Relaxed structures from a DFT study of the reaction Zn-O-H* + Hf(NMe2)4 → Zn-O-Hf(NMe2)3* + HNMe2 (next cycle's ligand exchange; following O-H* + ZnMe2 → O-ZnMe* + CH4 and then O-ZnMe* + H2O → O-Zn(OH)* + CH4; the grafted Zn is bonded to one O and one OH of the surface) on α-cristobalite SiO2(101) with 4.9 single silanols per nm²

They can include metastable forms and reference structures, such as a clean host or a free molecule. Learned potentials proposed many of the starting structures, and made any amorphous part.

A slab (C8H40HfN4O65Si32Zn), relaxed in r2SCAN+rVV10 with the first 40 atoms held:
151
Lattice="12.8567 0 0 -2.0524 12.6918 0 0 0 27.5" pbc="T T F"
H 7.08 2.814 6
H 3.353 5.987 6
H -0.375 9.16 6
H 8.755 12.333 6
H 1.73 0.184 6.474
H 10.859 3.357 6.474
H 7.132 6.53 6.474
H 3.405 9.703 6.474
O 5.86 1.102 7.332
O 2.133 4.275 7.332
O 11.262 7.448 7.332
O 7.535 10.621 7.332
Si 6.589 2.542 7.355
Si 2.862 5.715 7.355
Si -0.866 8.888 7.355
Si 8.264 12.061 7.355
Si 2.254 0.294 7.843
O 9.266 0.518 7.774
Si 11.383 3.467 7.843
O 5.539 3.691 7.774
Si 7.656 6.64 7.843
O 1.812 6.864 7.774
Si 3.929 9.813 7.843
O 10.942 10.037 7.774
O 0 2.816 7.898
O 9.129 5.989 7.898
O 5.402 9.162 7.898
O 1.675 12.335 7.898
Si 5.232 0.017 8.345
O 2.383 1.84 8.29
Si 1.505 3.19 8.345
O 11.512 5.013 8.29
Si 10.634 6.363 8.345
O 7.785 8.186 8.29
Si 6.907 9.536 8.345
O 4.058 11.358 8.29
O 7.806 2.577 8.414
O 4.078 5.75 8.414
O 0.351 8.923 8.414
O 9.48 12.096 8.414
Si 9.105 1.72 8.85
Si 5.377 4.887 8.848
Si 10.776 11.238 8.85
O 10.408 2.675 8.864
O 6.677 5.847 8.866
Si 1.653 8.069 8.863
O 2.957 9.018 8.861
O -0.776 12.191 8.866
O 5.287 0.661 9.815
O 1.527 3.807 9.838
O 10.678 7.018 9.815
O 6.883 10.182 9.832
O 8.917 1.151 10.349
O 5.181 4.258 10.324
O 10.534 10.669 10.342
O 1.484 7.539 10.385
Si 4.593 0.372 11.238
O 9.21 5.323 11.166
Si 9.992 6.741 11.239
O 1.774 11.641 11.163
O 0.063 2.149 11.27
Si 0.875 3.553 11.287
O 5.469 8.516 11.263
Si 6.236 9.945 11.294
O 3.547 1.574 11.533
O -0.124 4.775 11.633
O 8.958 7.935 11.577
O 5.228 11.126 11.718
Si 9.378 1.36 11.884
Si 5.654 4.474 11.854
Si 1.929 7.752 11.936
Si 11.057 10.848 11.863
O -0.326 10.236 12.017
O 10.842 0.734 12.149
O 7.145 3.911 12.11
O 5.745 6.046 12.176
O 3.397 7.139 12.215
O 9.523 2.93 12.26
Si 8.689 4.31 12.326
O -1.698 12.406 12.282
O 5.727 0.427 12.386
Si 12.391 1.098 12.39
O 2.033 3.532 12.421
O 11.138 6.751 12.379
Si 4.969 7.444 12.376
O 2.019 9.302 12.375
O 7.438 9.945 12.388
Si 1.189 10.703 12.372
Si 3.365 2.654 12.723
Si 8.747 9.062 12.716
O 8.325 0.596 12.832
O 4.626 3.67 12.815
Si -0.383 5.916 12.753
O 10.029 10.039 12.83
O 0.869 6.929 12.851
Si 4.992 12.28 12.85
O 1.314 11.523 13.737
O 8.927 5.067 13.759
O -0.26 1.761 13.87
O 5.333 8.01 13.855
H 3.178 0.877 14.037
O 3.136 1.848 14.123
H 9.831 5.013 14.101
H 6.278 8.015 14.068
O 8.4 8.32 14.137
H 0.637 1.709 14.223
O -0.75 5.208 14.178
H 8.727 7.416 14.234
H -0.37 4.34 14.347
O 4.728 11.695 14.315
H 8.115 2.786 14.519
H 6.515 2.058 14.565
H 7.595 12.408 14.664
Zn 2.677 11.399 14.97
H 8.742 11.1 15.06
C 7.318 2.451 15.19
H 6.448 10.412 15.169
C 7.947 11.743 15.449
H 4.514 9.04 15.573
H 4.861 1.281 15.742
H 6.944 3.347 15.711
N 6.82 10.931 15.964
O 5.093 0.404 16.059
N 7.818 1.461 16.119
H 9.808 2.171 16.13
H 2.96 8.476 16.169
H 8.352 12.342 16.264
C 3.809 9.136 16.395
H 8.163 9.397 16.547
Hf 4.932 12.314 16.452
N 3.392 10.525 16.566
C 8.972 1.981 16.822
C 7.32 9.961 16.955
H 6.527 9.266 17.225
H 8.745 2.935 17.323
H 4.27 8.744 17.314
H 1.537 9.971 17.459
H 9.317 1.28 17.585
C 2.418 10.595 17.663
H 7.64 10.498 17.846
H 2.09 11.624 17.814
N 5.201 12.286 18.491
H 7.029 1.682 18.648
H 2.861 10.233 18.598
H 5.269 10.205 18.804
C 7.159 0.808 19.285
C 5.312 11.14 19.365
H 8.059 0.963 19.901
H 6.255 11.148 19.936
H 6.302 0.76 19.972
H 4.496 11.117 20.103

A slab (C8H40HfN4O65Si32Zn), relaxed in r2SCAN+rVV10 with the first 40 atoms held:
151
Lattice="12.8567 0 0 -2.0524 12.6918 0 0 0 27.5" pbc="T T F"
H 7.08 2.814 6
H 3.353 5.987 6
H -0.375 9.16 6
H 8.755 12.333 6
H 1.73 0.184 6.474
H 10.859 3.357 6.474
H 7.132 6.53 6.474
H 3.405 9.703 6.474
O 5.86 1.102 7.332
O 2.133 4.275 7.332
O 11.262 7.448 7.332
O 7.535 10.621 7.332
Si 6.589 2.542 7.355
Si 2.862 5.715 7.355
Si -0.866 8.888 7.355
Si 8.264 12.061 7.355
Si 2.254 0.294 7.843
O 9.266 0.518 7.774
Si 11.383 3.467 7.843
O 5.539 3.691 7.774
Si 7.656 6.64 7.843
O 1.812 6.864 7.774
Si 3.929 9.813 7.843
O 10.942 10.037 7.774
O 0 2.816 7.898
O 9.129 5.989 7.898
O 5.402 9.162 7.898
O 1.675 12.335 7.898
Si 5.232 0.017 8.345
O 2.383 1.84 8.29
Si 1.505 3.19 8.345
O 11.512 5.013 8.29
Si 10.634 6.363 8.345
O 7.785 8.186 8.29
Si 6.907 9.536 8.345
O 4.058 11.358 8.29
O 7.806 2.577 8.414
O 4.078 5.75 8.414
O 0.351 8.923 8.414
O 9.48 12.096 8.414
Si 9.107 1.719 8.852
O 10.406 2.676 8.865
Si 5.379 4.895 8.856
O 6.682 5.849 8.863
Si 1.65 8.066 8.856
O 2.955 9.018 8.862
Si 10.78 11.236 8.856
O -0.777 12.196 8.862
O 5.211 0.661 9.827
O 1.516 3.836 9.82
O 10.638 6.995 9.83
O 6.965 10.18 9.817
O 10.585 10.655 10.349
O 8.922 1.139 10.352
O 5.206 4.351 10.37
O 1.455 7.495 10.353
O 0.04 2.186 11.24
O 5.475 8.506 11.193
Si 6.264 9.919 11.233
Si 4.541 0.424 11.278
Si 0.827 3.603 11.253
O 9.181 5.35 11.276
Si 9.969 6.768 11.275
O 1.71 11.707 11.282
O 5.227 11.125 11.52
O -0.188 4.818 11.575
O 8.954 7.98 11.608
O 3.568 1.655 11.659
Si 9.39 1.347 11.889
Si 5.653 4.567 11.913
Si 1.915 7.733 11.891
Si 11.074 10.867 11.884
O 3.392 7.117 12.134
O -0.328 10.242 12.134
O 10.861 0.755 12.163
O 7.115 3.95 12.203
O -1.673 12.441 12.233
O 9.471 2.91 12.27
O 5.768 6.132 12.311
O 2.04 9.287 12.269
O 5.763 0.436 12.36
Si 12.417 1.126 12.378
O 1.979 3.632 12.384
Si 8.673 4.305 12.414
O 11.129 6.796 12.403
Si 4.931 7.51 12.36
O 7.391 9.96 12.391
Si 1.208 10.677 12.464
Si -0.401 5.93 12.737
Si 8.727 9.113 12.748
Si 5.017 12.236 12.666
O 8.338 0.524 12.818
Si 3.305 2.8 12.784
O 4.592 3.785 12.847
O 0.871 6.921 12.832
O 9.991 10.112 12.83
O -0.189 1.796 13.843
O 5.154 8.287 13.79
O 8.932 4.96 13.883
O 1.432 11.317 13.889
H 4.849 10.455 14.036
O -0.751 5.192 14.148
H 6.051 8.223 14.148
O 4.679 11.412 14.065
H 0.712 1.724 14.189
O 2.971 2.18 14.239
H 9.852 4.945 14.184
O 8.36 8.409 14.172
H -0.33 4.344 14.325
H 5.722 1.718 14.39
H 8.781 7.569 14.381
H 3.745 1.796 14.715
H 9.963 1.366 14.778
Zn 2.765 11.965 14.973
O 5.33 1.223 15.119
H 7.345 11.725 15.144
H 6.143 4.734 15.535
H 9.069 2.634 15.635
C 9.515 1.644 15.74
H 4.825 3.563 15.699
N 8.52 0.672 16.153
C 5.621 4.069 16.242
C 7.023 12.027 16.152
H 10.342 1.708 16.464
H 6.289 11.291 16.496
N 6.532 3.125 16.847
H 7.899 11.951 16.814
Hf 6.68 1.084 16.885
H 4.455 10.314 16.945
N 3.174 11.993 16.886
H 8.119 4.515 17
H 5.153 4.716 17.001
H 3.725 0.763 17.23
H 2.816 9.995 17.518
C 3.62 10.742 17.503
H 1.142 11.794 17.529
C 7.53 3.833 17.633
C 1.993 12.482 17.619
H 8.223 3.137 18.111
H 7.066 4.439 18.426
H 3.945 10.911 18.537
H 2.222 12.599 18.685
N 6.92 0.905 18.924
H 6.483 12.251 18.868
H 5.386 2.266 19.382
C 7.93 0.113 19.589
C 6.122 1.633 19.885
H 8.613 0.742 20.181
H 5.438 12.073 20.287
H 6.747 2.289 20.513
H 5.578 0.963 20.571

A slab (C8H40HfN4O65Si32Zn), relaxed in r2SCAN+rVV10 with the first 40 atoms held:
151
Lattice="12.8567 0 0 -2.0524 12.6918 0 0 0 27.5" pbc="T T F"
H 7.08 2.814 6
H 3.353 5.987 6
H -0.375 9.16 6
H 8.755 12.333 6
H 1.73 0.184 6.474
H 10.859 3.357 6.474
H 7.132 6.53 6.474
H 3.405 9.703 6.474
O 5.86 1.102 7.332
O 2.133 4.275 7.332
O 11.262 7.448 7.332
O 7.535 10.621 7.332
Si 6.589 2.542 7.355
Si 2.862 5.715 7.355
Si -0.866 8.888 7.355
Si 8.264 12.061 7.355
Si 2.254 0.294 7.843
O 9.266 0.518 7.774
Si 11.383 3.467 7.843
O 5.539 3.691 7.774
Si 7.656 6.64 7.843
O 1.812 6.864 7.774
Si 3.929 9.813 7.843
O 10.942 10.037 7.774
O 0 2.816 7.898
O 9.129 5.989 7.898
O 5.402 9.162 7.898
O 1.675 12.335 7.898
Si 5.232 0.017 8.345
O 2.383 1.84 8.29
Si 1.505 3.19 8.345
O 11.512 5.013 8.29
Si 10.634 6.363 8.345
O 7.785 8.186 8.29
Si 6.907 9.536 8.345
O 4.058 11.358 8.29
O 7.806 2.577 8.414
O 4.078 5.75 8.414
O 0.351 8.923 8.414
O 9.48 12.096 8.414
Si 5.377 4.887 8.848
Si 10.776 11.238 8.85
Si 9.105 1.72 8.85
O 10.408 2.675 8.864
O 6.677 5.847 8.866
Si 1.653 8.069 8.863
O 2.957 9.018 8.861
O -0.776 12.191 8.866
O 5.287 0.662 9.815
O 1.526 3.807 9.838
O 10.678 7.017 9.816
O 6.883 10.182 9.832
O 8.917 1.152 10.35
O 5.181 4.257 10.323
O 10.533 10.67 10.342
O 1.486 7.541 10.387
Si 4.592 0.373 11.237
O 9.207 5.324 11.167
Si 9.99 6.742 11.239
O 1.773 11.641 11.161
O 0.061 2.151 11.269
Si 0.873 3.555 11.287
O 5.467 8.517 11.264
Si 6.235 9.945 11.293
O 3.545 1.575 11.531
O -0.125 4.778 11.632
O 8.957 7.936 11.574
O 5.228 11.128 11.716
Si 9.376 1.361 11.885
Si 5.652 4.474 11.855
Si 1.928 7.756 11.938
Si 11.055 10.849 11.863
O -0.328 10.238 12.017
O 7.143 3.911 12.114
O 10.841 0.736 12.153
O 5.741 6.047 12.175
O 3.396 7.144 12.221
O 9.521 2.932 12.261
Si 8.686 4.311 12.327
O -1.7 12.408 12.281
O 5.725 0.427 12.386
Si 12.39 1.1 12.391
O 2.031 3.533 12.42
O 11.135 6.751 12.38
Si 4.968 7.446 12.378
O 2.017 9.305 12.378
O 7.437 9.945 12.388
Si 1.186 10.707 12.371
Si 3.362 2.654 12.722
Si 8.746 9.062 12.715
O 8.323 0.597 12.833
O 4.624 3.669 12.815
Si -0.384 5.917 12.752
O 10.028 10.039 12.829
Si 4.99 12.281 12.849
O 0.866 6.932 12.85
O 1.309 11.531 13.734
O 8.925 5.068 13.76
O -0.259 1.762 13.871
O 5.339 8.01 13.857
H 3.173 0.875 14.033
O 3.131 1.847 14.121
H 9.829 5.014 14.101
H 6.285 8.012 14.066
O 8.4 8.317 14.134
H 0.639 1.712 14.221
O -0.75 5.209 14.178
H 8.726 7.412 14.228
H -0.367 4.342 14.347
O 4.726 11.693 14.313
H 8.148 2.776 14.539
H 6.542 2.062 14.577
H 7.608 12.385 14.666
Zn 2.674 11.409 14.965
H 8.739 11.062 15.06
C 7.347 2.445 15.206
H 6.439 10.398 15.161
C 7.951 11.713 15.45
H 4.486 9.031 15.558
H 4.877 1.287 15.741
H 6.98 3.341 15.732
N 6.814 10.911 15.958
O 5.101 0.408 16.058
N 7.835 1.445 16.131
H 9.832 2.138 16.152
H 2.925 8.481 16.152
H 8.361 12.303 16.268
C 3.782 9.132 16.38
H 8.14 9.364 16.545
Hf 4.934 12.303 16.451
N 3.38 10.524 16.558
C 8.993 1.951 16.84
C 7.3 9.934 16.949
H 6.499 9.245 17.212
H 8.771 2.904 17.345
H 4.239 8.73 17.297
H 1.514 9.988 17.439
H 9.329 1.243 17.601
C 2.402 10.599 17.651
H 7.618 10.465 17.845
H 2.086 11.63 17.809
N 5.199 12.261 18.49
H 2.835 10.223 18.586
H 7.048 1.659 18.657
H 5.242 10.178 18.795
C 7.169 0.78 19.291
C 5.294 11.11 19.36
H 8.07 0.923 19.908
H 6.234 11.105 19.934
H 6.311 0.738 19.977
H 4.476 11.093 20.095

A slab (C6H33HfN3O65Si32Zn), relaxed in r2SCAN+rVV10 with the first 40 atoms held:
141
Lattice="12.8567 0 0 -2.0524 12.6918 0 0 0 27.5" pbc="T T F"
H 7.08 2.814 6
H 3.353 5.987 6
H -0.375 9.16 6
H 8.755 12.333 6
H 1.73 0.184 6.474
H 10.859 3.357 6.474
H 7.132 6.53 6.474
H 3.405 9.703 6.474
O 5.86 1.102 7.332
O 2.133 4.275 7.332
O 11.262 7.448 7.332
O 7.535 10.621 7.332
Si 6.589 2.542 7.355
Si 2.862 5.715 7.355
Si -0.866 8.888 7.355
Si 8.264 12.061 7.355
Si 2.254 0.294 7.843
O 9.266 0.518 7.774
Si 11.383 3.467 7.843
O 5.539 3.691 7.774
Si 7.656 6.64 7.843
O 1.812 6.864 7.774
Si 3.929 9.813 7.843
O 10.942 10.037 7.774
O 0 2.816 7.898
O 9.129 5.989 7.898
O 5.402 9.162 7.898
O 1.675 12.335 7.898
Si 5.232 0.017 8.345
O 2.383 1.84 8.29
Si 1.505 3.19 8.345
O 11.512 5.013 8.29
Si 10.634 6.363 8.345
O 7.785 8.186 8.29
Si 6.907 9.536 8.345
O 4.058 11.358 8.29
O 7.806 2.577 8.414
O 4.078 5.75 8.414
O 0.351 8.923 8.414
O 9.48 12.096 8.414
Si 9.103 1.72 8.841
Si 5.381 4.896 8.848
O 10.409 2.67 8.866
O 6.681 5.851 8.863
Si 1.65 8.066 8.859
O 2.954 9.019 8.862
Si 10.774 11.236 8.856
O -0.776 12.19 8.865
O 5.266 0.627 9.844
O 10.664 7.01 9.821
O 6.941 10.19 9.817
O 1.537 3.767 9.858
O 8.859 1.132 10.32
O 10.528 10.674 10.349
O 5.215 4.33 10.35
O 1.468 7.497 10.361
O 9.263 5.299 11.221
O 5.481 8.5 11.187
Si 6.27 9.91 11.248
O 1.702 11.661 11.23
Si 4.567 0.358 11.269
O 0.083 2.124 11.325
Si 0.898 3.522 11.32
Si 10.016 6.733 11.267
O 3.608 1.607 11.63
O -0.097 4.75 11.648
O 8.968 7.906 11.627
O 5.24 11.103 11.604
Si 9.376 1.32 11.836
Si 5.716 4.56 11.873
Si 1.94 7.718 11.9
Si 11.039 10.822 11.88
O 10.825 0.634 12.001
O -0.354 10.178 12.012
O 7.18 3.934 12.123
O 3.421 7.11 12.13
O 9.545 2.876 12.227
O 5.818 6.122 12.26
O 2.032 9.274 12.295
O -1.717 12.375 12.327
Si 12.342 1.052 12.38
Si 8.737 4.268 12.361
O 11.184 6.749 12.384
Si 4.966 7.49 12.354
O 7.421 9.916 12.381
Si 1.154 10.64 12.397
O 5.697 0.315 12.451
O 2.05 3.502 12.464
Si 5.037 12.222 12.747
O 8.304 0.582 12.796
Si 3.439 2.738 12.778
O 4.66 3.79 12.82
Si -0.351 5.897 12.765
O 0.914 6.896 12.847
Si 8.73 9.043 12.757
O 10.006 10.026 12.843
O 12.439 1.785 13.832
O 8.978 4.934 13.828
O 5.201 8.22 13.795
O 1.24 11.319 13.826
H 6.102 8.169 14.148
O 3.395 1.995 14.235
H 9.888 4.907 14.156
O -0.721 5.198 14.19
O 8.346 8.345 14.178
O 4.848 11.502 14.206
H 4.985 10.546 14.277
H -0.285 4.364 14.395
H 8.747 7.494 14.383
H 8.117 12.248 14.519
H 12.082 1.316 14.592
Zn 2.251 12.562 14.611
H 9.628 2.008 14.801
H 4.118 2.189 14.861
C 7.838 12.149 15.584
O 5.389 0.808 15.665
H 7.495 11.121 15.73
C 9.343 1.763 15.838
H 3.146 10.071 15.765
N 8.876 0.405 15.974
H 8.57 2.479 16.138
H 8.761 12.271 16.178
H 4.193 8.771 16.34
H 10.226 1.957 16.473
C 3.724 9.723 16.628
Hf 4.887 12.688 16.553
N 4.702 10.706 17.04
H 3.005 9.497 17.431
H 6.001 9.311 17.96
H 4.871 1.407 18.247
C 5.463 10.245 18.186
N 6.93 1.004 18.326
H 6.211 10.987 18.481
H 8.981 0.828 18.723
C 5.718 1.525 18.926
H 4.825 10.054 19.062
C 8.064 1.171 19.207
H 5.815 2.596 19.161
H 8.204 2.227 19.486
H 5.474 1.009 19.867
H 7.944 0.607 20.146

A slab (C6H33HfN3O65Si32Zn), relaxed in r2SCAN+rVV10 with the first 40 atoms held:
141
Lattice="12.8567 0 0 -2.0524 12.6918 0 0 0 27.5" pbc="T T F"
H 7.08 2.814 6
H 3.353 5.987 6
H -0.375 9.16 6
H 8.755 12.333 6
H 1.73 0.184 6.474
H 10.859 3.357 6.474
H 7.132 6.53 6.474
H 3.405 9.703 6.474
O 5.86 1.102 7.332
O 2.133 4.275 7.332
O 11.262 7.448 7.332
O 7.535 10.621 7.332
Si 6.589 2.542 7.355
Si 2.862 5.715 7.355
Si -0.866 8.888 7.355
Si 8.264 12.061 7.355
Si 2.254 0.294 7.843
O 9.266 0.518 7.774
Si 11.383 3.467 7.843
O 5.539 3.691 7.774
Si 7.656 6.64 7.843
O 1.812 6.864 7.774
Si 3.929 9.813 7.843
O 10.942 10.037 7.774
O 0 2.816 7.898
O 9.129 5.989 7.898
O 5.402 9.162 7.898
O 1.675 12.335 7.898
Si 5.232 0.017 8.345
O 2.383 1.84 8.29
Si 1.505 3.19 8.345
O 11.512 5.013 8.29
Si 10.634 6.363 8.345
O 7.785 8.186 8.29
Si 6.907 9.536 8.345
O 4.058 11.358 8.29
O 7.806 2.577 8.414
O 4.078 5.75 8.414
O 0.351 8.923 8.414
O 9.48 12.096 8.414
Si 9.103 1.72 8.841
Si 5.382 4.896 8.848
O 10.409 2.67 8.866
O 6.682 5.851 8.863
Si 1.65 8.066 8.859
O 2.954 9.019 8.862
Si 10.774 11.236 8.856
O -0.776 12.19 8.864
O 5.266 0.626 9.845
O 10.663 7.009 9.821
O 6.943 10.191 9.816
O 1.537 3.766 9.858
O 8.858 1.133 10.32
O 10.528 10.675 10.349
O 5.215 4.332 10.351
O 1.466 7.499 10.362
O 9.261 5.299 11.222
O 5.479 8.5 11.182
Si 6.269 9.91 11.245
O 1.697 11.66 11.226
Si 4.565 0.355 11.269
O 0.08 2.123 11.324
Si 0.897 3.52 11.32
Si 10.015 6.732 11.267
O 3.609 1.606 11.63
O -0.096 4.75 11.648
O 8.967 7.906 11.627
O 5.238 11.103 11.596
Si 9.372 1.32 11.837
Si 5.714 4.563 11.874
Si 1.937 7.72 11.901
Si 11.036 10.824 11.882
O 10.82 0.635 12.005
O -0.358 10.179 12.017
O 7.177 3.937 12.125
O 3.418 7.113 12.131
O 9.54 2.875 12.229
O 5.815 6.125 12.262
O 2.028 9.276 12.298
O -1.721 12.376 12.329
Si 12.338 1.053 12.382
Si 8.735 4.269 12.363
O 11.183 6.748 12.384
Si 4.963 7.494 12.351
O 7.416 9.914 12.38
Si 1.15 10.642 12.398
O 5.692 0.306 12.454
O 2.047 3.497 12.466
Si 5.035 12.215 12.745
O 8.297 0.582 12.794
Si 3.439 2.737 12.777
O 4.657 3.792 12.819
Si -0.352 5.896 12.765
O 0.912 6.897 12.848
Si 8.727 9.043 12.757
O 10.002 10.027 12.843
O 12.435 1.79 13.832
O 8.977 4.936 13.829
O 5.199 8.23 13.79
O 1.239 11.328 13.823
H 6.099 8.177 14.145
O 3.403 1.993 14.235
H 9.887 4.909 14.157
O -0.721 5.195 14.19
O 8.342 8.344 14.178
H 4.972 10.522 14.249
O 4.853 11.482 14.198
H -0.29 4.357 14.389
H 8.741 7.492 14.381
H 8.088 12.171 14.461
H 12.049 1.338 14.588
Zn 2.256 12.568 14.608
H 9.674 1.96 14.799
H 4.122 2.202 14.859
C 7.822 12.068 15.528
O 5.41 0.796 15.662
H 3.16 10.07 15.74
H 7.449 11.05 15.67
C 9.408 1.694 15.836
N 8.897 0.351 15.948
H 8.758 12.154 16.109
H 8.671 2.426 16.179
H 4.181 8.761 16.343
H 10.315 1.838 16.453
Hf 4.904 12.668 16.547
C 3.714 9.719 16.617
N 4.694 10.692 17.051
H 2.975 9.504 17.403
H 5.962 9.286 17.996
H 4.96 1.527 18.217
C 5.419 10.218 18.215
N 6.997 1.021 18.297
H 6.158 10.957 18.541
H 9.039 0.754 18.688
C 5.82 1.632 18.882
H 5.975 2.707 19.065
H 4.753 10.019 19.068
C 8.149 1.179 19.157
H 8.352 2.241 19.364
H 5.56 1.175 19.849
H 8.007 0.685 20.131

A slab (C6H33HfN3O65Si32Zn), relaxed in r2SCAN+rVV10 with the first 40 atoms held:
141
Lattice="12.8567 0 0 -2.0524 12.6918 0 0 0 27.5" pbc="T T F"
H 7.08 2.814 6
H 3.353 5.987 6
H -0.375 9.16 6
H 8.755 12.333 6
H 1.73 0.184 6.474
H 10.859 3.357 6.474
H 7.132 6.53 6.474
H 3.405 9.703 6.474
O 5.86 1.102 7.332
O 2.133 4.275 7.332
O 11.262 7.448 7.332
O 7.535 10.621 7.332
Si 6.589 2.542 7.355
Si 2.862 5.715 7.355
Si -0.866 8.888 7.355
Si 8.264 12.061 7.355
Si 2.254 0.294 7.843
O 9.266 0.518 7.774
Si 11.383 3.467 7.843
O 5.539 3.691 7.774
Si 7.656 6.64 7.843
O 1.812 6.864 7.774
Si 3.929 9.813 7.843
O 10.942 10.037 7.774
O 0 2.816 7.898
O 9.129 5.989 7.898
O 5.402 9.162 7.898
O 1.675 12.335 7.898
Si 5.232 0.017 8.345
O 2.383 1.84 8.29
Si 1.505 3.19 8.345
O 11.512 5.013 8.29
Si 10.634 6.363 8.345
O 7.785 8.186 8.29
Si 6.907 9.536 8.345
O 4.058 11.358 8.29
O 7.806 2.577 8.414
O 4.078 5.75 8.414
O 0.351 8.923 8.414
O 9.48 12.096 8.414
Si 9.103 1.72 8.843
Si 5.377 4.895 8.842
O 10.408 2.673 8.866
O 6.683 5.845 8.865
Si 1.652 8.067 8.856
O 2.955 9.021 8.862
Si 10.774 11.236 8.858
O -0.775 12.189 8.864
O 5.277 0.632 9.841
O 10.67 6.971 9.841
O 6.942 10.192 9.817
O 1.54 3.779 9.852
O 8.869 1.143 10.328
O 5.156 4.32 10.331
O 1.488 7.494 10.357
O 10.535 10.677 10.353
O 5.544 8.467 11.196
O 1.725 11.656 11.218
Si 4.585 0.354 11.267
O 0.076 2.128 11.3
Si 0.901 3.518 11.309
O 9.247 5.311 11.299
Si 10.05 6.716 11.304
Si 6.299 9.896 11.259
O 3.614 1.591 11.632
O 5.248 11.066 11.635
O -0.097 4.744 11.651
O 9.028 7.915 11.653
Si 9.395 1.306 11.845
Si 5.706 4.514 11.836
Si 1.987 7.725 11.885
Si 11.064 10.836 11.88
O 10.85 0.642 11.996
O 7.159 3.833 11.983
O -0.332 10.175 11.994
O 3.464 7.107 12.116
O 5.852 6.07 12.241
O 9.538 2.86 12.278
Si 5.018 7.451 12.35
O 2.07 9.28 12.279
O -1.683 12.387 12.317
O 5.716 0.309 12.446
Si 12.368 1.059 12.391
O 2.056 3.493 12.449
Si 8.681 4.227 12.354
O 11.221 6.705 12.42
O 7.458 9.918 12.382
Si 1.175 10.635 12.383
O 8.325 0.553 12.795
Si 3.437 2.723 12.775
O 4.668 3.766 12.82
Si -0.283 5.889 12.776
O 0.961 6.915 12.841
Si 8.771 9.057 12.772
Si 5.047 12.207 12.756
O 10.042 10.044 12.859
O 8.814 4.911 13.828
O 5.257 8.151 13.803
O 1.254 11.305 13.816
O 12.487 1.658 13.888
H 12.362 2.599 14.045
H 6.166 8.13 14.136
O 3.38 1.987 14.234
O -0.437 5.114 14.201
O 8.383 8.357 14.193
O 4.835 11.52 14.228
H 5.023 10.578 14.34
H 8.803 7.514 14.396
H 8.86 4.312 14.578
H 8.077 12.333 14.578
Zn 2.214 12.577 14.614
H 9.553 2.105 14.854
H 4.096 2.184 14.869
H -0.037 5.512 14.975
C 7.78 12.236 15.635
O 5.338 0.824 15.687
H 3.138 10.063 15.729
H 7.433 11.21 15.79
C 9.257 1.853 15.889
N 8.8 0.49 16.004
H 8.468 2.546 16.208
H 8.693 12.375 16.234
H 4.182 8.767 16.317
H 10.139 2.047 16.521
Hf 6.884 0.008 16.571
C 3.704 9.717 16.599
N 4.673 10.703 17.028
H 2.975 9.486 17.392
H 5.984 9.316 17.944
C 5.421 10.232 18.179
H 4.798 1.41 18.264
N 6.856 1.001 18.354
H 6.146 10.983 18.507
H 8.908 0.845 18.755
C 5.64 1.516 18.951
H 4.769 10.007 19.037
C 7.988 1.183 19.236
H 5.737 2.584 19.2
H 8.119 2.242 19.509
H 5.386 0.991 19.885
H 7.87 0.625 20.179
